Relaxed structures from a DFT study of the Σ17 (334)[1-10] symmetric tilt grain boundary in fcc Ir

They can include metastable forms and reference structures, such as a clean host or a free molecule. Learned potentials proposed many of the starting structures, and made any amorphous part.

One form of the boundary (Ir76), relaxed in r2SCAN:
76
Lattice="2.7188 0 0 0 15.8533 0 0 0 25.5421" pbc="T T T"
Ir 0.68 8.876 0.329
Ir 2.039 6.493 0.738
Ir 0.68 4.193 1.007
Ir 2.039 1.877 1.291
Ir 0.68 15.373 1.708
Ir 2.039 13.037 2.075
Ir 0.68 10.743 2.249
Ir 2.039 8.407 2.616
Ir 0.68 6.05 3.033
Ir 2.039 3.733 3.316
Ir 0.68 1.434 3.585
Ir 2.039 14.904 3.995
Ir 0.68 12.566 4.42
Ir 2.039 10.269 4.559
Ir 0.68 7.951 4.912
Ir 2.039 5.582 5.343
Ir 0.68 3.294 5.654
Ir 2.039 0.956 5.839
Ir 0.68 14.497 6.285
Ir 0.68 9.937 6.857
Ir 2.039 12.331 6.955
Ir 2.039 7.441 7.141
Ir 0.68 5.147 7.753
Ir 0.68 0.518 8.041
Ir 2.039 2.818 7.98
Ir 0.68 8.444 9.053
Ir 2.039 10.745 9.114
Ir 0.68 13.073 9.342
Ir 2.039 15.368 9.953
Ir 2.039 4.404 10.14
Ir 0.68 2.01 10.238
Ir 0.68 6.57 10.81
Ir 2.039 8.883 11.255
Ir 0.68 11.221 11.441
Ir 2.039 13.509 11.751
Ir 0.68 0.024 12.183
Ir 2.039 2.343 12.535
Ir 0.68 4.639 12.674
Ir 2.039 6.977 13.1
Ir 0.68 9.36 13.509
Ir 2.039 11.66 13.778
Ir 0.68 13.976 14.062
Ir 2.039 0.48 14.479
Ir 0.68 2.816 14.846
Ir 2.039 5.111 15.02
Ir 0.68 7.447 15.387
Ir 2.039 9.804 15.804
Ir 0.68 12.12 16.087
Ir 2.039 14.42 16.356
Ir 0.68 0.95 16.766
Ir 2.039 3.287 17.191
Ir 0.68 5.584 17.33
Ir 2.039 7.902 17.683
Ir 0.68 10.271 18.114
Ir 2.039 12.559 18.425
Ir 0.68 14.897 18.61
Ir 2.039 1.357 19.056
Ir 2.039 5.917 19.628
Ir 0.68 3.523 19.726
Ir 0.68 8.412 19.913
Ir 2.039 10.707 20.524
Ir 0.68 13.035 20.751
Ir 2.039 15.336 20.812
Ir 2.039 7.409 21.824
Ir 0.68 5.108 21.885
Ir 2.039 2.78 22.113
Ir 0.68 0.486 22.724
Ir 0.68 11.449 22.911
Ir 2.039 13.843 23.009
Ir 2.039 9.283 23.581
Ir 0.68 6.971 24.026
Ir 2.039 4.632 24.212
Ir 0.68 2.345 24.522
Ir 2.039 15.829 24.954
Ir 0.68 13.51 25.306
Ir 2.039 11.214 25.445

One form of the boundary (Ir78), relaxed in r2SCAN:
78
Lattice="2.7188 0 0 0 15.8533 0 0 0 26.2413" pbc="T T T"
Ir 1.359 11.906 0.049
Ir 0 9.59 0.3
Ir 1.359 7.268 0.661
Ir 0 4.911 0.957
Ir 1.359 2.582 1.274
Ir 0 0.294 1.588
Ir 1.359 13.771 2.006
Ir 0 11.429 2.394
Ir 1.359 9.123 2.612
Ir 0 6.775 2.933
Ir 1.359 4.441 3.222
Ir 0 2.202 3.65
Ir 1.359 15.679 3.839
Ir 0 13.338 4.314
Ir 0 8.725 4.887
Ir 1.359 11.136 4.914
Ir 1.359 6.157 5.14
Ir 1.359 1.776 5.996
Ir 0 15.306 6.007
Ir 0 4.153 6.331
Ir 0 7.22 7.039
Ir 1.359 9.523 7.115
Ir 0 11.854 7.338
Ir 1.359 14.153 7.891
Ir 0 0.748 8.23
Ir 1.359 3.061 8.452
Ir 0 5.315 8.809
Ir 1.359 7.666 9.234
Ir 0 10.011 9.448
Ir 1.359 12.307 9.743
Ir 0 14.662 10.142
Ir 1.359 1.169 10.508
Ir 0 3.469 10.853
Ir 1.359 5.792 11.124
Ir 0 8.159 11.483
Ir 1.359 10.464 11.802
Ir 0 12.792 12.074
Ir 1.359 15.131 12.402
Ir 0 1.607 12.837
Ir 1.359 3.948 13.17
Ir 0 6.263 13.421
Ir 1.359 8.585 13.782
Ir 0 10.943 14.077
Ir 1.359 13.271 14.395
Ir 0 15.559 14.709
Ir 1.359 2.082 15.126
Ir 0 4.424 15.515
Ir 1.359 6.73 15.733
Ir 0 9.079 16.054
Ir 1.359 11.412 16.343
Ir 0 13.651 16.771
Ir 1.359 0.174 16.959
Ir 0 2.515 17.435
Ir 1.359 4.717 18.034
Ir 0 7.128 18.008
Ir 1.359 9.696 18.26
Ir 0 0.547 19.128
Ir 1.359 14.078 19.117
Ir 0 11.7 19.452
Ir 1.359 6.33 20.236
Ir 0 8.634 20.159
Ir 0 3.999 20.459
Ir 1.359 1.701 21.011
Ir 0 15.105 21.351
Ir 1.359 12.792 21.572
Ir 0 10.538 21.93
Ir 1.359 8.187 22.354
Ir 0 5.842 22.568
Ir 1.359 3.546 22.864
Ir 0 1.191 23.263
Ir 1.359 14.685 23.629
Ir 0 12.384 23.973
Ir 1.359 10.061 24.244
Ir 0 7.695 24.604
Ir 1.359 5.389 24.922
Ir 0 3.062 25.194
Ir 1.359 0.723 25.523
Ir 0 14.246 25.958

One form of the boundary (Ir78), relaxed in r2SCAN:
78
Lattice="2.7188 0 0 0 15.8533 0 0 0 26.2417" pbc="T T T"
Ir 0 12.792 0.027
Ir 1.359 10.464 0.299
Ir 0 8.159 0.617
Ir 1.359 5.792 0.976
Ir 0 3.469 1.247
Ir 1.359 1.169 1.592
Ir 0 14.662 1.958
Ir 1.359 12.307 2.357
Ir 0 10.012 2.653
Ir 1.359 7.666 2.867
Ir 0 5.315 3.29
Ir 1.359 3.061 3.647
Ir 0 0.748 3.87
Ir 1.359 14.153 4.21
Ir 0 11.854 4.762
Ir 1.359 9.523 4.985
Ir 0 7.219 5.062
Ir 0 4.154 5.767
Ir 1.359 1.776 6.104
Ir 0 15.306 6.093
Ir 1.359 6.157 6.961
Ir 0 8.725 7.213
Ir 1.359 11.136 7.187
Ir 0 13.338 7.786
Ir 1.359 15.679 8.262
Ir 0 2.202 8.45
Ir 1.359 4.441 8.879
Ir 0 6.774 9.167
Ir 1.359 9.123 9.488
Ir 0 11.429 9.706
Ir 1.359 13.771 10.094
Ir 0 0.294 10.512
Ir 1.359 2.582 10.826
Ir 0 4.91 11.144
Ir 1.359 7.268 11.439
Ir 0 9.59 11.8
Ir 1.359 11.905 12.051
Ir 0 14.246 12.383
Ir 1.359 0.722 12.819
Ir 0 3.062 13.148
Ir 1.359 5.389 13.42
Ir 0 7.694 13.738
Ir 1.359 10.061 14.097
Ir 0 12.384 14.368
Ir 1.359 14.684 14.713
Ir 0 1.191 15.079
Ir 1.359 3.546 15.478
Ir 0 5.842 15.774
Ir 1.359 8.187 15.988
Ir 0 10.538 16.411
Ir 1.359 12.792 16.768
Ir 0 15.105 16.991
Ir 1.359 1.7 17.331
Ir 0 3.999 17.883
Ir 1.359 6.33 18.106
Ir 0 8.634 18.183
Ir 0 11.699 18.888
Ir 0 0.547 19.214
Ir 1.359 14.077 19.224
Ir 1.359 9.697 20.081
Ir 1.359 4.717 20.308
Ir 0 7.129 20.334
Ir 0 2.515 20.907
Ir 1.359 0.174 21.382
Ir 0 13.651 21.571
Ir 1.359 11.413 22
Ir 0 9.079 22.288
Ir 1.359 6.731 22.609
Ir 0 4.424 22.827
Ir 1.359 2.082 23.215
Ir 0 15.56 23.633
Ir 1.359 13.271 23.947
Ir 0 10.943 24.265
Ir 1.359 8.586 24.56
Ir 0 6.263 24.921
Ir 1.359 3.948 25.171
Ir 0 1.607 25.504
Ir 1.359 15.131 25.939

One form of the boundary (Ir150), relaxed in r2SCAN:
150
Lattice="5.4376 0 0 2.7188 15.8533 0 0 0 25.3089" pbc="T T T"
Ir 3.399 8.854 0.342
Ir 6.117 8.855 0.341
Ir 4.758 6.454 0.748
Ir 2.039 6.456 0.751
Ir 3.397 4.143 0.991
Ir 6.119 4.148 0.991
Ir 2.032 1.833 1.292
Ir 4.764 1.83 1.289
Ir 3.396 15.344 1.681
Ir 6.12 15.346 1.688
Ir 4.758 13.022 2.048
Ir 7.478 13.025 2.034
Ir 3.399 10.718 2.259
Ir 6.117 10.733 2.277
Ir 2.039 8.37 2.612
Ir 4.759 8.372 2.613
Ir 3.399 6.006 3.027
Ir 6.117 6.007 3.028
Ir 2.04 3.691 3.301
Ir 4.757 3.69 3.303
Ir 0.679 1.381 3.61
Ir 3.401 1.395 3.579
Ir 4.763 14.89 4
Ir 7.472 14.888 4.001
Ir 3.397 12.547 4.369
Ir 6.12 12.558 4.387
Ir 2.042 10.237 4.547
Ir 4.755 10.239 4.55
Ir 3.399 7.901 4.902
Ir 6.118 7.907 4.897
Ir 2.04 5.523 5.327
Ir 4.757 5.523 5.327
Ir 0.679 3.23 5.632
Ir 3.399 3.231 5.634
Ir 2.079 0.912 5.901
Ir 4.718 0.911 5.901
Ir 3.399 14.463 6.291
Ir 6.118 14.45 6.328
Ir 3.398 9.867 6.808
Ir 6.119 9.872 6.81
Ir 4.753 12.24 6.809
Ir 7.483 12.243 6.816
Ir 2.034 7.378 7.128
Ir 4.762 7.377 7.128
Ir 6.117 5.101 7.72
Ir 3.399 5.113 7.754
Ir 2.053 2.75 7.923
Ir 4.744 2.748 7.926
Ir 0.676 0.524 8.007
Ir 3.4 8.472 8.997
Ir 6.115 8.471 8.998
Ir 2.035 10.765 9.033
Ir 4.761 10.769 9.031
Ir 6.116 13.184 9.006
Ir 3.397 13.128 9.161
Ir 4.853 15.385 9.748
Ir 7.38 15.384 9.75
Ir 3.397 1.919 10.075
Ir 0.68 2.016 10.122
Ir 2.04 4.381 10.096
Ir 4.755 4.378 10.102
Ir 3.398 6.563 10.703
Ir 6.117 6.572 10.712
Ir 2.038 8.908 11.167
Ir 4.758 8.906 11.17
Ir 3.399 11.261 11.325
Ir 6.117 11.26 11.329
Ir 4.753 13.55 11.608
Ir 7.481 13.553 11.616
Ir 0.68 0.045 12.003
Ir 3.397 0.057 12.026
Ir 2.046 2.371 12.39
Ir 4.751 2.373 12.39
Ir 3.397 4.661 12.593
Ir 6.118 4.662 12.593
Ir 2.039 6.999 12.996
Ir 4.757 6.999 12.996
Ir 3.398 9.399 13.403
Ir 6.118 9.397 13.406
Ir 2.037 11.705 13.646
Ir 4.76 11.711 13.645
Ir 3.392 14.023 13.943
Ir 6.124 14.02 13.946
Ir 2.036 0.508 14.342
Ir 4.76 0.509 14.335
Ir 0.678 2.828 14.689
Ir 3.399 2.831 14.703
Ir 2.039 5.12 14.931
Ir 4.757 5.135 14.914
Ir 3.398 7.481 15.267
Ir 6.118 7.484 15.266
Ir 2.04 9.847 15.682
Ir 4.758 9.848 15.681
Ir 3.399 12.163 15.957
Ir 6.116 12.162 15.955
Ir 4.756 14.459 16.234
Ir 7.477 14.473 16.265
Ir 0.684 0.965 16.655
Ir 3.393 0.963 16.655
Ir 2.037 3.295 17.042
Ir 4.76 3.306 17.024
Ir 3.401 5.614 17.204
Ir 6.114 5.616 17.202
Ir 2.039 7.946 17.551
Ir 4.757 7.952 17.557
Ir 3.399 10.33 17.982
Ir 6.117 10.33 17.981
Ir 4.758 12.622 18.288
Ir 7.477 12.623 18.286
Ir 3.438 14.942 18.555
Ir 6.077 14.941 18.556
Ir 4.757 1.39 18.945
Ir 2.039 1.403 18.982
Ir 0.673 3.61 19.47
Ir 3.403 3.614 19.463
Ir 2.038 5.981 19.465
Ir 4.759 5.986 19.462
Ir 3.394 8.476 19.783
Ir 6.122 8.476 19.782
Ir 4.758 10.74 20.408
Ir 2.04 10.752 20.374
Ir 3.413 13.105 20.58
Ir 6.104 13.104 20.578
Ir 7.48 15.33 20.662
Ir 2.04 2.669 21.661
Ir 3.396 5.085 21.685
Ir 6.121 5.088 21.687
Ir 2.041 7.383 21.653
Ir 4.756 7.382 21.652
Ir 4.759 2.725 21.815
Ir 0.776 0.47 22.404
Ir 3.303 0.469 22.402
Ir 4.759 13.934 22.73
Ir 3.402 11.475 22.757
Ir 6.116 11.472 22.751
Ir 7.476 13.837 22.776
Ir 2.04 9.281 23.367
Ir 4.759 9.29 23.357
Ir 3.398 6.947 23.824
Ir 6.118 6.946 23.822
Ir 2.04 4.593 23.984
Ir 4.758 4.592 23.979
Ir 0.675 2.301 24.27
Ir 3.404 2.303 24.262
Ir 4.759 15.796 24.68
Ir 7.477 15.808 24.658
Ir 3.406 13.481 25.044
Ir 6.111 13.482 25.045
Ir 2.039 11.191 25.247
Ir 4.759 11.192 25.247

One form of the boundary (Ir80), relaxed in r2SCAN:
80
Lattice="2.7188 0 0 0 15.8533 0 0 0 26.889" pbc="T T T"
Ir 0.68 10.715 0.287
Ir 2.039 8.396 0.61
Ir 0.68 6.066 0.919
Ir 2.039 3.714 1.251
Ir 0.68 1.399 1.583
Ir 2.039 14.958 1.871
Ir 0.68 12.585 2.209
Ir 2.039 10.23 2.656
Ir 0.68 7.926 2.891
Ir 2.039 5.599 3.193
Ir 0.68 3.239 3.583
Ir 2.039 0.95 3.915
Ir 0.68 14.46 4.112
Ir 2.039 12.152 4.504
Ir 2.039 7.583 5.167
Ir 0.68 9.99 5.224
Ir 0.68 5.075 5.419
Ir 2.039 2.777 5.996
Ir 0.68 0.458 6.236
Ir 2.039 14.001 6.302
Ir 2.039 6.074 7.338
Ir 0.68 8.385 7.403
Ir 2.039 10.704 7.644
Ir 0.68 13.001 8.22
Ir 0.68 2.063 8.415
Ir 2.039 15.51 8.472
Ir 2.039 4.226 9.135
Ir 0.68 6.533 9.527
Ir 2.039 8.877 9.725
Ir 0.68 11.166 10.056
Ir 2.039 13.525 10.447
Ir 0.68 0 10.749
Ir 2.039 2.303 10.983
Ir 0.68 4.659 11.431
Ir 2.039 7.031 11.769
Ir 0.68 9.326 12.057
Ir 2.039 11.641 12.389
Ir 0.68 13.993 12.721
Ir 2.039 0.47 13.029
Ir 0.68 2.789 13.352
Ir 2.039 5.138 13.732
Ir 0.68 7.457 14.055
Ir 2.039 9.787 14.363
Ir 0.68 12.139 14.695
Ir 2.039 14.454 15.027
Ir 0.68 0.895 15.315
Ir 2.039 3.268 15.653
Ir 0.68 5.624 16.101
Ir 2.039 7.927 16.335
Ir 0.68 10.255 16.637
Ir 2.039 12.614 17.028
Ir 0.68 14.903 17.359
Ir 2.039 1.394 17.557
Ir 0.68 3.701 17.949
Ir 0.68 8.27 18.612
Ir 2.039 5.863 18.669
Ir 2.039 10.779 18.864
Ir 0.68 13.076 19.44
Ir 0.68 1.853 19.746
Ir 2.039 15.395 19.681
Ir 2.039 7.469 20.848
Ir 0.68 9.779 20.782
Ir 0.68 5.149 21.088
Ir 2.039 2.852 21.665
Ir 0.68 0.343 21.917
Ir 2.039 13.79 21.86
Ir 0.68 11.628 22.58
Ir 2.039 9.32 22.972
Ir 0.68 6.976 23.169
Ir 2.039 4.688 23.501
Ir 0.68 2.328 23.891
Ir 2.039 0 24.193
Ir 0.68 13.55 24.428
Ir 2.039 11.195 24.875
Ir 0.68 8.822 25.213
Ir 2.039 6.528 25.501
Ir 0.68 4.212 25.833
Ir 2.039 1.86 26.165
Ir 0.68 15.383 26.474
Ir 2.039 13.065 26.796

The cleaved cell (Ir76), relaxed in r2SCAN:
76
Lattice="2.7188 0 0 0 15.8533 0 0 0 38.5421" pbc="T T F"
Ir 0.683 8.529 6.917
Ir 2.043 10.758 7.194
Ir 0.683 13.074 7.504
Ir 2.043 15.405 7.838
Ir 0.683 1.862 8.184
Ir 2.043 4.192 8.483
Ir 0.683 6.499 8.682
Ir 2.043 8.844 9.121
Ir 0.683 11.226 9.457
Ir 2.043 13.54 9.757
Ir 0.683 0.012 10.098
Ir 2.043 2.355 10.446
Ir 0.683 4.684 10.73
Ir 2.043 6.992 11.023
Ir 0.683 9.327 11.402
Ir 2.043 11.662 11.737
Ir 0.683 13.997 12.037
Ir 2.043 0.477 12.409
Ir 0.683 2.81 12.765
Ir 2.043 5.124 13.012
Ir 0.683 7.45 13.34
Ir 2.043 9.809 13.728
Ir 0.683 12.123 14.044
Ir 2.043 14.419 14.332
Ir 0.683 0.958 14.699
Ir 2.043 3.303 15.119
Ir 0.683 5.601 15.314
Ir 2.043 7.923 15.624
Ir 0.683 10.292 16.056
Ir 2.043 12.582 16.381
Ir 0.683 14.925 16.572
Ir 2.043 1.382 16.99
Ir 2.043 5.945 17.6
Ir 0.683 3.549 17.666
Ir 0.683 8.436 17.858
Ir 2.043 10.733 18.464
Ir 0.683 13.061 18.705
Ir 2.043 15.371 18.766
Ir 0.683 5.135 19.837
Ir 2.043 7.445 19.776
Ir 2.043 2.806 20.078
Ir 0.683 0.509 20.684
Ir 0.683 11.476 20.877
Ir 2.043 13.871 20.943
Ir 2.043 9.309 21.552
Ir 0.683 6.998 21.97
Ir 2.043 4.656 22.161
Ir 0.683 2.366 22.486
Ir 2.043 15.85 22.918
Ir 0.683 13.527 23.228
Ir 2.043 11.23 23.423
Ir 0.683 8.884 23.843
Ir 2.043 6.492 24.21
Ir 0.683 4.196 24.498
Ir 2.043 1.883 24.814
Ir 0.683 15.376 25.202
Ir 2.043 13.051 25.53
Ir 0.683 10.736 25.777
Ir 2.043 8.404 26.133
Ir 0.683 6.07 26.505
Ir 2.043 3.735 26.805
Ir 0.683 1.4 27.14
Ir 2.043 14.919 27.519
Ir 0.683 12.611 27.812
Ir 2.043 10.281 28.096
Ir 0.683 7.939 28.445
Ir 2.043 5.613 28.785
Ir 0.683 3.299 29.085
Ir 2.043 0.917 29.421
Ir 0.683 14.425 29.86
Ir 2.043 12.119 30.059
Ir 0.683 9.789 30.358
Ir 2.043 7.478 30.704
Ir 0.683 5.148 31.038
Ir 2.043 2.831 31.348
Ir 0.683 0.602 31.625

The cleaved cell (Ir76), relaxed in r2SCAN:
76
Lattice="2.7188 0 0 0 15.8533 0 0 0 38.5421" pbc="T T F"
Ir 0.683 1.987 6.748
Ir 2.043 4.215 7.008
Ir 0.683 6.526 7.327
Ir 2.043 8.86 7.663
Ir 0.683 11.17 7.974
Ir 2.043 13.511 8.28
Ir 0.683 15.825 8.512
Ir 2.043 2.305 8.959
Ir 0.683 4.681 9.265
Ir 2.043 6.993 9.576
Ir 0.683 9.314 9.932
Ir 2.043 11.654 10.223
Ir 0.683 13.997 10.518
Ir 2.043 0.464 10.881
Ir 0.683 2.809 11.243
Ir 2.043 5.121 11.544
Ir 0.683 7.447 11.873
Ir 2.043 9.794 12.218
Ir 0.683 12.105 12.526
Ir 2.043 14.401 12.799
Ir 0.683 0.936 13.164
Ir 2.043 3.292 13.614
Ir 0.683 5.589 13.838
Ir 2.043 7.919 14.153
Ir 0.683 10.288 14.551
Ir 2.043 12.573 14.868
Ir 0.683 14.91 15.058
Ir 2.043 1.37 15.464
Ir 2.043 5.95 16.115
Ir 0.683 3.543 16.155
Ir 0.683 8.448 16.374
Ir 2.043 10.748 16.961
Ir 0.683 13.068 17.191
Ir 2.043 15.377 17.248
Ir 0.683 5.14 18.341
Ir 2.043 7.448 18.29
Ir 2.043 2.812 18.557
Ir 0.683 0.521 19.169
Ir 0.683 11.481 19.371
Ir 2.043 13.884 19.428
Ir 2.043 9.311 20.06
Ir 0.683 6.998 20.478
Ir 2.043 4.655 20.659
Ir 0.683 2.367 20.989
Ir 2.043 0.011 21.4
Ir 0.683 13.532 21.711
Ir 2.043 11.235 21.916
Ir 0.683 8.884 22.357
Ir 2.043 6.502 22.725
Ir 0.683 4.206 22.992
Ir 2.043 1.886 23.312
Ir 0.683 15.386 23.68
Ir 2.043 13.072 24.009
Ir 0.683 10.761 24.265
Ir 2.043 8.416 24.646
Ir 0.683 6.068 25.019
Ir 2.043 3.735 25.302
Ir 0.683 1.42 25.616
Ir 2.043 14.949 26.002
Ir 0.683 12.627 26.297
Ir 2.043 10.288 26.595
Ir 0.683 7.945 26.971
Ir 2.043 5.638 27.301
Ir 0.683 3.293 27.589
Ir 2.043 0.937 27.943
Ir 0.683 14.478 28.315
Ir 2.043 12.166 28.569
Ir 0.683 9.801 28.853
Ir 2.043 7.406 29.349
Ir 0.683 5.115 29.551
Ir 2.043 2.837 29.852
Ir 0.683 0.585 30.24
Ir 0.683 13.118 30.704
Ir 2.043 10.871 30.936
Ir 0.683 8.662 31.216
Ir 2.043 14.967 31.794
